Relaxed structures from a DFT study of interstitial O near the interface of amorphous HfO2 on amorphous InGaZnO4

They can include metastable forms and reference structures, such as a clean host or a free molecule. Learned potentials proposed many of the starting structures, and made any amorphous part.

A periodic cell (Ga20Hf40In20O161Zn20, charge -2), relaxed in r2SCAN:
261
Lattice="11 0 0 0 11 0 0 0 26.3517" pbc="T T T"
O 7.883 1.06 0.067
O 6.047 8.406 0.118
In 1.733 9.316 0.229
O 5.195 0.089 0.465
O 4.374 5.714 0.455
Ga 0.859 4.348 0.72
O 3.433 8.261 0.686
In 9.545 2.155 0.903
O 10.372 5.602 0.885
Zn 5.243 2.028 1.006
O 0.211 7.965 1.124
O 7.63 9.782 1.539
Zn 6.975 7.492 1.592
O 7.174 5.42 1.703
In 4.844 9.56 1.81
O 0.745 10.293 1.842
In 1.876 1.042 1.897
In 9.697 9.566 1.855
O 0.747 2.844 1.982
O 1.837 5.37 1.987
Zn 7.277 0.607 2.057
O 3.653 2.145 2.18
Ga 8.99 5.512 2.228
In 3.643 6.59 2.242
O 8.784 7.455 2.296
O 6.637 2.42 2.357
Ga 0.649 6.771 2.472
O 9.273 0.845 2.644
O 9.223 3.662 2.635
O 5.367 7.747 2.791
O 3.201 10.444 2.817
Zn 2.937 3.762 2.878
Zn 6.213 4.196 2.943
O 1.978 7.828 3.131
O 4.502 4.838 3.45
O 5.839 10.86 3.354
O 10.454 5.931 3.637
Ga 1.615 9.62 3.565
Zn 4.228 0.933 3.703
In 0.091 3.844 3.794
Zn 8.172 2.44 3.873
O 10.337 9.284 3.916
O 1.223 0.627 4.081
O 7.669 5.987 4.536
In 9.127 7.599 4.515
In 10.196 0.363 4.598
O 1.978 3.994 4.56
In 5.792 7.197 4.768
Ga 6.846 10.385 4.789
O 3.669 6.78 4.88
O 6.763 3.284 4.997
O 7.306 8.662 4.952
O 8.171 0.673 5.21
O 10.144 2.628 5.169
O 3.726 1.77 5.356
O 2.087 9.434 5.407
In 3.649 4.773 5.533
Ga 7.26 4.805 5.893
Zn 5.428 2.151 6.043
In 2.029 0.626 6.077
Ga 2.986 7.971 6.057
O 5.928 0.101 6.219
O 5.634 5.599 6.299
O 9.901 7.501 6.469
O 10.984 10.727 6.476
O 4.763 8.43 6.618
Zn 0.388 8.773 6.772
Ga 10.581 3.031 6.928
Ga 7.719 0.92 7.09
O 0.057 4.748 7.343
O 1.807 7.368 7.306
O 8.325 4.855 7.393
Ga 4.883 10.104 7.383
O 0.98 1.931 7.55
O 3.263 4.439 7.531
Ga 9.745 6.07 7.572
O 6.463 2.217 7.671
Zn 5.574 6.963 7.716
O 3.16 10.71 7.659
O 9.167 2.134 7.766
O 8.501 10.52 7.986
Zn 1.725 5.563 8.057
In 10.412 0.347 8.437
O 7.2 7.253 8.684
O 0.609 9.467 8.772
O 5.86 10.41 8.849
In 7.754 3.422 8.946
Zn 1.999 2.3 9.108
Ga 4.185 4.518 9.235
O 4.479 6.405 9.163
Ga 2.384 9.993 9.221
O 10.29 6.586 9.302
In 7.555 9.186 9.263
Zn 5.426 1.292 9.378
O 3.918 2.668 9.501
O 3.647 8.863 9.893
O 6.09 4.472 9.988
O 2.367 5.347 10.035
Ga 10.931 8.262 10.029
O 2.009 0.485 10.152
O 7.041 1.929 10.3
O 10.025 0.9 10.369
Ga 3.139 7.096 10.463
O 9.304 8.94 10.525
O 9.001 3.91 10.592
In 6.311 6.598 10.561
Ga 9.625 5.634 10.764
O 1.348 2.761 10.908
O 1.426 7.858 11.017
O 4.778 0.498 11.069
O 6.418 8.786 11.062
Ga 4.763 9.688 11.243
In 8.24 0.656 11.354
Zn 0.587 0.619 11.515
In 3.324 1.861 11.509
Ga 1.693 4.406 11.632
O 8.186 6.403 11.592
Zn 6.7 3.341 11.724
O 4.512 6.666 11.738
O 10.994 5.19 11.903
O 3.489 3.945 12.116
In 9.775 3.229 12.533
In 8.706 8.382 12.517
O 0.447 9.985 12.558
O 3.868 9.137 12.778
O 7.876 2.143 12.882
Ga 4.415 5.283 12.903
Ga 1.253 8.386 12.94
O 8.448 10.436 12.936
O 10.803 1.581 13.169
O 6.153 4.545 13.154
O 2.737 1.134 13.341
O 10.516 7.513 13.297
O 2.104 6.69 13.418
O 1.183 3.929 13.617
O 5.824 10.768 13.602
Zn 7.701 5.839 13.723
Zn 5.704 8.762 13.671
O 7.244 7.685 13.775
Zn 10.255 10.712 13.884
O 9.375 4.676 13.986
Zn 3.805 10.634 14.047
Hf 0.282 5.777 14.113
Hf 1.429 2.118 14.478
Hf 7.206 0.798 14.568
O 4.294 5.564 14.737
O 1.767 8.773 14.838
O 5.589 2.264 15.146
Hf 3.062 7.236 15.265
Hf 5.677 4.247 15.411
O 4.803 8.326 15.422
O 8.868 10.866 15.366
O 0.599 0.322 15.496
O 8.406 2.426 15.7
O 7.336 5.246 15.684
O 1.705 5.747 15.816
O 2.833 2.641 15.9
O 0.066 2.791 15.945
O 10.242 6.047 15.892
O 3.349 10.806 15.981
Hf 9.185 4.274 16.16
O 6.147 10.945 16.172
Hf 9.883 1.168 16.504
Hf 4.527 1.286 16.62
Hf 1.353 9.779 16.641
Hf 5.898 9.085 16.925
O 7.559 8.037 16.955
O 2.474 7.89 17.184
O 10.846 8.306 17.161
O 5.389 4.325 17.359
Hf 0.628 6.447 17.406
Hf 1.735 3.356 17.503
O 10.891 4.377 17.641
O 10.396 10.642 17.834
O 8.319 4.652 17.957
O 5.122 7.457 18.015
Hf 9.074 8.786 18.148
O 5.849 1.554 18.169
Hf 6.762 6.129 18.15
O 9.306 2.023 18.288
O 3.456 2.307 18.318
O 2.272 10.332 18.328
O 2.115 5.161 18.563
O 5.062 9.978 18.649
O 7.915 10.383 18.622
O 1.006 2.032 18.749
Hf 3.519 8.544 19.027
Hf 5.208 3.279 19.188
O 8.117 7.207 19.218
Hf 9.816 3.825 19.28
O 10.598 6.151 19.316
Hf 9.641 0.486 19.619
Hf 2.535 0.871 19.707
O 5.832 5.334 19.723
O 1.659 7.806 19.727
Hf 6.291 0.303 19.799
O 9.977 8.887 20.01
O 6.821 2.575 20.242
O 4.535 1.305 20.447
Hf 1.379 5.788 20.363
O 8.629 4.825 20.532
O 0.466 0.194 20.624
O 4.247 7.643 20.701
O 2.937 9.958 20.653
O 9.66 2.263 20.757
O 4.122 3.874 20.811
O 0.41 4.071 20.75
Hf 9.264 6.736 20.891
O 8.109 0.205 20.956
Hf 0.779 9.15 21.064
O 2.248 2.017 21.43
O 5.978 9.947 21.51
Hf 4.665 5.755 21.588
Hf 7.569 3.601 21.769
O 0.152 7.031 21.779
Hf 0.351 2.275 21.869
O 7.908 7.838 21.889
O 2.543 5.95 21.991
Hf 4.115 2.362 22.33
O 6.494 5.236 22.299
Hf 4.161 9.239 22.271
Hf 7.89 9.795 22.403
O 2.067 8.699 22.638
O 10.074 9.558 22.591
O 4.005 0.242 22.864
O 6.163 2.467 22.915
O 8.924 5.605 22.878
O 5.076 7.406 23.123
O 4.141 4.312 23.229
O 8.743 2.876 23.273
Hf 1.521 6.961 23.445
O 0.588 0.832 23.46
O 0.409 3.417 23.535
Hf 7.241 6.734 23.576
O 8.511 0.126 24.028
O 7.253 8.775 24.136
O 3.26 2.144 24.322
Hf 9.683 4.427 24.359
Hf 10.395 10.427 24.381
O 3.949 9.279 24.539
O 6.119 0.318 24.568
Hf 7.319 1.998 24.571
O 0.084 6.028 24.61
O 2.937 6.343 24.722
Hf 4.121 0.258 24.877
O 5.885 5.846 24.904
O 0.599 8.639 24.897
Hf 1.192 2.074 24.999
Hf 3.987 4.352 25.187
O 8.478 6.377 25.274
Hf 4.567 7.418 25.326
O 8.215 3.624 25.606
O 5.557 3.079 25.753
Hf 7.259 10.032 25.794
O 10.798 0.813 25.937
O 10.728 3.342 25.932
Hf 10.148 7.285 25.872
O 9.297 9.266 25.919
O 2.242 3.7 26.018
O 2.377 0.387 26.116
Zn 6.809 4.808 26.265

A periodic cell (Ga20Hf40In20O161Zn20, charge -2), relaxed in r2SCAN:
261
Lattice="11 0 0 0 11 0 0 0 26.3517" pbc="T T T"
O 7.959 1.032 0.035
O 6.131 8.38 0.077
In 1.791 9.31 0.235
O 4.427 5.714 0.447
O 5.257 0.058 0.453
Ga 0.907 4.35 0.714
O 3.5 8.258 0.688
O 10.404 5.587 0.831
In 9.59 2.148 0.918
Zn 5.313 2.005 1.003
O 0.266 7.957 1.114
O 7.688 9.771 1.516
Zn 7.049 7.492 1.582
O 7.239 5.414 1.705
In 4.907 9.555 1.824
O 0.803 10.286 1.839
In 1.929 1.035 1.915
In 9.754 9.572 1.871
O 0.827 2.853 1.982
O 1.894 5.391 1.955
Zn 7.35 0.585 2.073
O 3.718 2.123 2.157
Ga 9.059 5.502 2.207
O 6.739 2.404 2.306
In 3.721 6.571 2.276
O 8.856 7.453 2.282
Ga 0.723 6.783 2.475
O 9.345 0.818 2.646
O 9.296 3.651 2.622
Zn 2.991 3.746 2.839
O 5.452 7.743 2.772
O 3.263 10.441 2.815
Zn 6.309 4.158 2.962
O 2.04 7.843 3.134
O 4.574 4.784 3.408
O 5.908 10.854 3.36
O 10.518 5.921 3.606
Ga 1.676 9.631 3.584
Zn 4.291 0.928 3.702
In 0.151 3.837 3.809
Zn 8.279 2.423 3.901
O 10.406 9.275 3.926
O 1.291 0.618 4.089
O 2.05 4.008 4.521
O 7.741 5.961 4.546
In 9.196 7.577 4.513
In 10.271 0.341 4.646
O 3.775 6.752 4.783
In 5.886 7.18 4.762
Ga 6.909 10.373 4.804
O 7.38 8.651 4.926
O 6.825 3.271 4.96
O 8.235 0.654 5.219
O 10.175 2.606 5.151
O 3.807 1.786 5.339
O 2.161 9.43 5.413
In 3.734 4.735 5.5
Ga 7.316 4.771 5.904
Zn 5.514 2.104 6.042
Ga 3.044 7.921 5.967
In 2.103 0.657 6.115
O 5.982 0.052 6.233
O 5.683 5.573 6.275
O 9.93 7.476 6.465
O 0.081 10.749 6.522
O 4.806 8.378 6.602
Zn 0.47 8.718 6.754
Ga 10.655 2.972 6.93
Ga 7.852 0.909 7.117
O 1.863 7.201 7.123
O 0.086 4.723 7.248
O 8.342 4.803 7.42
Ga 4.941 10.051 7.378
O 1.179 2.073 7.465
O 3.381 4.4 7.509
Ga 9.776 6.012 7.533
O 6.548 2.179 7.649
Zn 5.537 6.896 7.723
O 3.254 10.716 7.677
O 9.268 2.078 7.795
Zn 1.777 5.452 7.955
O 8.58 10.462 7.973
In 10.53 0.244 8.546
O 7.171 7.199 8.673
O 0.717 9.228 8.674
O 5.868 10.334 8.9
In 7.753 3.351 9.007
Zn 2.079 2.224 9.183
Ga 4.229 4.461 9.234
O 4.478 6.347 9.217
In 7.61 9.124 9.211
O 10.316 6.502 9.264
Ga 2.462 10.059 9.263
Zn 5.296 1.216 9.376
O 3.945 2.668 9.618
O 1.392 0.433 9.71
Ga 10.966 8.166 9.949
O 3.552 8.736 9.924
O 2.331 5.271 10.02
O 6.087 4.423 10.068
O 6.891 1.849 10.282
O 9.892 0.899 10.401
O 9.116 3.86 10.498
Ga 3.062 7.003 10.497
O 9.344 8.856 10.457
O 3.988 0.225 10.602
In 6.276 6.547 10.552
Ga 9.629 5.595 10.72
O 6.42 8.735 11.015
O 1.518 2.58 11.059
O 1.354 7.788 11.099
Ga 4.775 9.631 11.096
In 8.149 0.681 11.363
Zn 0.544 0.686 11.501
O 8.173 6.355 11.546
Ga 1.673 4.317 11.601
Zn 6.407 3.152 11.834
O 4.459 6.725 11.816
In 3.578 1.87 11.887
O 0.002 5.148 11.897
O 3.407 4.008 12.269
In 8.631 8.342 12.404
In 9.727 3.292 12.525
O 0.296 10.021 12.582
O 5.482 1.588 12.787
O 7.955 2.22 12.841
O 8.177 10.323 12.845
Ga 1.006 8.371 12.946
O 4.297 9.518 12.889
Ga 4.379 5.333 12.997
O 10.672 1.573 13.103
O 6.1 4.578 13.252
O 10.382 7.482 13.341
O 2.462 1.089 13.475
O 2.014 6.756 13.475
O 1.011 3.898 13.734
Zn 7.624 5.833 13.665
Zn 5.618 8.495 13.725
Zn 9.9 10.844 13.733
O 7.237 7.67 13.77
O 9.255 4.781 13.949
Hf 0.231 5.758 14.143
Zn 3.146 10.392 14.171
Hf 6.697 1.381 14.443
Hf 1.112 2.08 14.562
O 4.271 5.643 14.82
O 1.786 8.909 14.762
O 8.39 0.351 15.175
O 4.979 2.377 15.325
Hf 3.002 7.258 15.293
O 0.276 0.292 15.538
O 7.435 2.994 15.461
Hf 5.703 4.278 15.504
O 4.726 8.368 15.482
O 10.254 2.728 15.631
O 1.635 5.81 15.812
O 5.775 10.959 15.755
O 7.208 5.55 15.89
O 10.173 5.991 15.94
O 2.296 2.579 16.132
Hf 8.987 4.347 16.082
O 2.985 10.812 16.103
Hf 9.591 1.064 16.491
Hf 4.336 1.14 16.747
Hf 1.208 9.797 16.707
O 7.535 7.974 16.901
Hf 5.95 9.206 16.948
O 10.744 8.252 17.146
O 2.38 7.934 17.187
O 5.333 4.451 17.439
Hf 0.576 6.418 17.417
O 10.953 4.221 17.594
Hf 1.789 3.351 17.845
O 10.203 10.585 17.78
O 8.318 4.604 17.98
Hf 6.759 6.169 18.031
O 5.887 1.603 18.087
O 5.168 7.625 18.059
Hf 8.974 8.737 18.143
O 9.184 1.938 18.295
O 7.465 10.158 18.309
O 3.464 2.261 18.446
O 4.764 10.232 18.398
O 2.001 10.299 18.459
O 2.158 5.262 18.6
O 0.902 1.928 18.911
Hf 3.485 8.58 19.006
Hf 5.291 3.323 19.194
Hf 9.801 3.728 19.216
O 8.155 7.177 19.215
O 10.593 6.128 19.295
Hf 6.334 0.362 19.709
Hf 9.895 0.454 19.658
O 5.87 5.366 19.723
O 1.655 7.818 19.745
Hf 2.589 0.796 19.818
O 9.995 9.126 19.941
O 6.878 2.553 20.238
Hf 1.385 5.825 20.391
O 4.611 1.278 20.472
O 8.673 4.741 20.514
O 8.195 0.102 20.709
O 0.456 4.065 20.685
O 4.26 7.653 20.673
O 3.036 9.939 20.651
O 0.594 0.196 20.777
O 9.725 2.22 20.774
O 4.183 3.865 20.803
Hf 9.262 6.614 20.897
Hf 0.781 9.129 21.092
O 6.045 9.952 21.439
O 2.321 2.041 21.451
Hf 4.719 5.765 21.545
Hf 7.608 3.591 21.799
O 0.145 7.043 21.759
Hf 0.417 2.319 21.881
O 7.977 7.82 21.856
O 2.573 5.946 21.991
Hf 4.186 2.359 22.341
O 6.539 5.237 22.284
Hf 4.243 9.221 22.263
Hf 7.956 9.784 22.32
O 2.12 8.69 22.62
O 10.132 9.55 22.57
O 8.951 5.565 22.85
O 4.061 0.224 22.861
O 6.223 2.457 22.914
O 5.143 7.398 23.093
O 4.195 4.309 23.218
O 8.795 2.882 23.291
O 0.629 0.856 23.467
O 0.462 3.447 23.538
Hf 1.577 6.965 23.459
Hf 7.275 6.741 23.567
O 8.559 0.138 23.943
O 7.309 8.799 24.065
O 3.323 2.136 24.323
Hf 9.723 4.436 24.388
Hf 10.428 10.441 24.372
O 4.011 9.26 24.528
O 6.168 0.324 24.564
Hf 7.376 1.993 24.587
O 0.12 6.042 24.585
O 2.985 6.343 24.712
Hf 4.171 0.24 24.876
O 5.935 5.838 24.894
O 0.655 8.645 24.89
Hf 1.246 2.062 25.011
Hf 4.039 4.341 25.177
O 8.532 6.384 25.234
Hf 4.617 7.406 25.346
O 8.258 3.628 25.624
O 5.609 3.071 25.748
Hf 7.304 10.021 25.77
O 10.846 0.794 25.935
O 10.776 3.318 25.931
Hf 10.195 7.299 25.861
O 9.337 9.267 25.881
O 2.287 3.708 25.999
O 2.428 0.384 26.108
Zn 6.832 4.798 26.282

A periodic cell (Ga20Hf40In20O161Zn20, charge -2), relaxed in r2SCAN:
261
Lattice="11 0 0 0 11 0 0 0 26.3517" pbc="T T T"
O 7.854 1.006 0.072
O 6.021 8.361 0.128
In 1.716 9.283 0.228
O 4.347 5.682 0.441
O 5.166 0.063 0.463
Ga 0.864 4.31 0.73
O 3.417 8.229 0.682
In 9.502 2.142 0.895
O 10.352 5.552 0.862
Zn 5.222 2 1.019
O 0.204 7.923 1.128
O 7.606 9.751 1.548
Zn 6.953 7.467 1.624
O 7.158 5.398 1.72
In 4.837 9.536 1.817
O 0.732 10.274 1.837
In 1.867 1.034 1.887
In 9.681 9.535 1.862
O 0.743 2.832 1.997
O 1.824 5.345 2.009
Zn 7.258 0.578 2.078
O 3.64 2.146 2.2
Ga 8.986 5.49 2.224
In 3.643 6.556 2.24
O 8.774 7.43 2.299
O 6.624 2.406 2.356
Ga 0.658 6.764 2.499
O 9.218 3.647 2.648
O 9.249 0.845 2.653
O 5.342 7.731 2.819
O 3.197 10.453 2.784
Zn 2.949 3.745 2.96
Zn 6.199 4.179 2.987
O 1.988 7.823 3.145
O 5.829 10.847 3.392
O 4.494 4.85 3.493
O 10.447 5.918 3.638
Ga 1.628 9.627 3.551
Zn 4.216 0.925 3.719
In 0.095 3.835 3.801
Zn 8.158 2.433 3.872
O 10.31 9.281 3.92
O 1.221 0.64 4.072
In 9.102 7.591 4.525
In 10.203 0.365 4.606
O 1.975 3.995 4.628
O 7.632 5.99 4.558
In 5.763 7.185 4.815
Ga 6.82 10.377 4.844
O 6.764 3.283 5.01
O 3.648 6.772 4.955
O 7.281 8.652 4.97
O 8.174 0.659 5.235
O 10.185 2.644 5.211
O 3.749 1.754 5.391
O 2.153 9.504 5.363
In 3.627 4.774 5.64
Ga 7.253 4.805 5.923
In 2.033 0.614 6.092
Zn 5.448 2.121 6.104
Ga 2.973 8.031 6.065
O 5.939 0.07 6.308
O 5.615 5.576 6.358
O 9.883 7.531 6.472
O 10.977 10.746 6.5
O 4.747 8.428 6.687
Zn 0.338 8.82 6.838
Ga 10.671 3.088 6.954
Ga 7.802 0.935 7.105
O 1.768 7.474 7.296
O 0.081 4.809 7.443
O 8.362 4.883 7.384
Ga 4.848 10.107 7.463
O 1.041 1.941 7.577
Ga 9.754 6.124 7.608
O 6.56 2.218 7.673
O 3.265 4.473 7.681
O 3.107 10.658 7.71
O 9.256 2.159 7.775
Zn 5.455 6.924 7.798
Zn 1.769 5.688 8.105
O 8.523 10.581 8.113
In 10.456 0.444 8.501
O 7.112 7.281 8.709
O 0.56 9.566 8.838
In 7.844 3.427 8.933
O 5.793 10.383 8.972
Zn 2.171 2.23 9.1
Ga 4.348 4.405 9.342
O 4.434 6.361 9.322
O 10.098 6.826 9.342
In 7.529 9.184 9.299
Ga 2.357 9.99 9.327
O 4.097 2.498 9.382
Zn 5.626 1.279 9.47
O 6.212 4.463 9.899
O 1.879 5.919 10.037
O 3.688 8.912 9.987
Ga 10.826 8.435 10.14
O 2.212 0.513 10.274
O 7.288 1.877 10.331
O 10.217 1.04 10.478
O 9.019 4.008 10.569
In 6.259 6.582 10.592
Ga 3.116 7.209 10.591
O 9.209 9.204 10.694
O 1.447 2.867 10.822
Ga 9.525 5.762 10.764
O 1.368 8.267 11.117
O 6.438 8.786 11.13
O 3.614 4.319 11.156
Ga 4.872 9.835 11.232
O 5.099 0.642 11.328
Ga 1.648 4.605 11.344
In 8.48 0.542 11.427
Zn 0.829 0.756 11.639
In 3.573 2.006 11.575
O 8.12 6.529 11.618
Zn 6.905 3.233 11.751
O 10.905 5.282 11.863
O 4.499 6.747 11.933
In 9.963 3.253 12.395
O 0.204 10.15 12.627
Ga 4.369 4.996 12.726
In 8.498 8.514 12.668
O 4.116 9.368 12.84
O 8.194 2.135 12.902
O 6.209 4.534 12.972
Ga 0.999 8.54 12.997
O 7.987 10.527 13.141
O 2.646 0.944 13.24
O 0.213 1.892 13.268
O 1.53 4.295 13.3
O 10.349 7.6 13.335
O 4.003 3.219 13.426
O 1.913 6.921 13.422
Zn 5.354 8.034 13.437
Zn 7.617 5.78 13.629
O 9.366 4.681 13.888
O 7.125 7.613 13.88
Hf 0.18 5.823 13.998
Zn 10.872 0.114 14.172
Hf 2.11 2.612 14.215
Zn 3.281 10.373 14.255
O 4.205 5.653 14.535
Hf 7.795 0.952 14.716
O 1.803 8.966 14.848
O 6.106 2.241 15.162
Hf 2.915 7.165 15.21
Hf 5.316 4.103 15.258
O 4.651 8.199 15.312
O 9.416 0.074 15.462
O 7.08 5.136 15.563
O 8.951 2.481 15.698
O 1.607 5.636 15.722
O 0.99 0.265 15.788
O 0.886 2.768 15.819
O 10.144 6.045 15.824
O 3.493 2.875 15.894
O 6.54 10.847 15.912
Hf 8.925 4.445 16.059
O 3.951 10.683 16.067
Hf 4.915 1.293 16.552
Hf 10.486 1.417 16.707
Hf 5.692 9.145 16.709
Hf 1.102 9.589 16.845
O 7.365 8.059 16.941
O 2.265 7.756 17.148
O 10.641 8.144 17.196
O 5.348 4.291 17.313
Hf 0.515 6.29 17.346
Hf 1.991 3.337 17.425
O 10.793 4.16 17.479
O 8.206 4.676 17.922
O 4.948 7.433 17.893
O 10.461 10.584 17.901
Hf 6.573 6.119 18.034
Hf 8.9 8.717 18.141
O 6.016 1.494 18.176
O 9.328 1.951 18.334
O 3.546 2.221 18.316
O 2.301 10.192 18.294
O 1.075 1.854 18.399
O 2.048 5.131 18.496
O 5.095 9.915 18.602
O 7.923 10.374 18.685
Hf 3.481 8.471 18.999
Hf 5.263 3.259 19.178
Hf 9.754 3.802 19.216
O 10.543 6.015 19.239
O 8.005 7.156 19.167
Hf 9.565 0.429 19.634
Hf 2.575 0.789 19.628
O 5.73 5.349 19.662
O 1.614 7.76 19.729
Hf 6.27 0.183 19.828
O 9.909 8.749 20.005
O 6.845 2.621 20.26
Hf 1.323 5.73 20.33
O 4.57 1.238 20.424
O 8.603 4.801 20.502
O 0.434 0.146 20.573
O 0.433 3.949 20.614
O 2.943 9.925 20.625
O 4.207 7.599 20.683
O 9.629 2.232 20.786
O 4.121 3.812 20.774
Hf 9.201 6.717 20.809
O 8.057 0.164 21.016
Hf 0.714 9.101 21.046
O 2.244 1.942 21.325
O 5.955 9.845 21.512
Hf 4.625 5.705 21.558
O 0.093 6.918 21.736
Hf 0.35 2.208 21.834
Hf 7.609 3.585 21.814
O 7.9 7.766 21.91
O 2.495 5.877 21.952
Hf 4.112 2.308 22.297
O 6.447 5.198 22.256
Hf 4.123 9.183 22.259
Hf 7.866 9.729 22.437
O 2.013 8.634 22.596
O 10.057 9.504 22.573
O 3.994 0.192 22.845
O 6.144 2.437 22.916
O 8.836 5.441 22.884
O 5.035 7.351 23.113
O 4.103 4.261 23.199
O 8.716 2.79 23.35
O 0.581 0.774 23.436
Hf 1.487 6.891 23.414
O 0.384 3.362 23.497
Hf 7.205 6.657 23.569
O 8.488 0.03 24.051
O 7.213 8.699 24.148
O 3.236 2.096 24.287
Hf 9.656 4.364 24.392
Hf 10.386 10.378 24.38
O 3.904 9.236 24.527
O 6.098 0.257 24.558
Hf 7.265 1.961 24.601
O 0.047 5.986 24.581
O 2.91 6.301 24.694
Hf 4.099 0.214 24.863
O 5.852 5.779 24.895
O 0.581 8.595 24.895
Hf 1.174 2.03 24.977
Hf 3.971 4.31 25.16
O 8.464 6.325 25.26
Hf 4.54 7.378 25.322
O 5.534 3.026 25.739
O 8.202 3.57 25.678
Hf 7.247 9.98 25.799
O 10.77 0.771 25.912
O 10.737 3.292 25.934
Hf 10.133 7.236 25.874
O 9.28 9.211 25.932
O 2.233 3.659 26.003
O 2.355 0.362 26.104
Zn 6.79 4.783 26.286
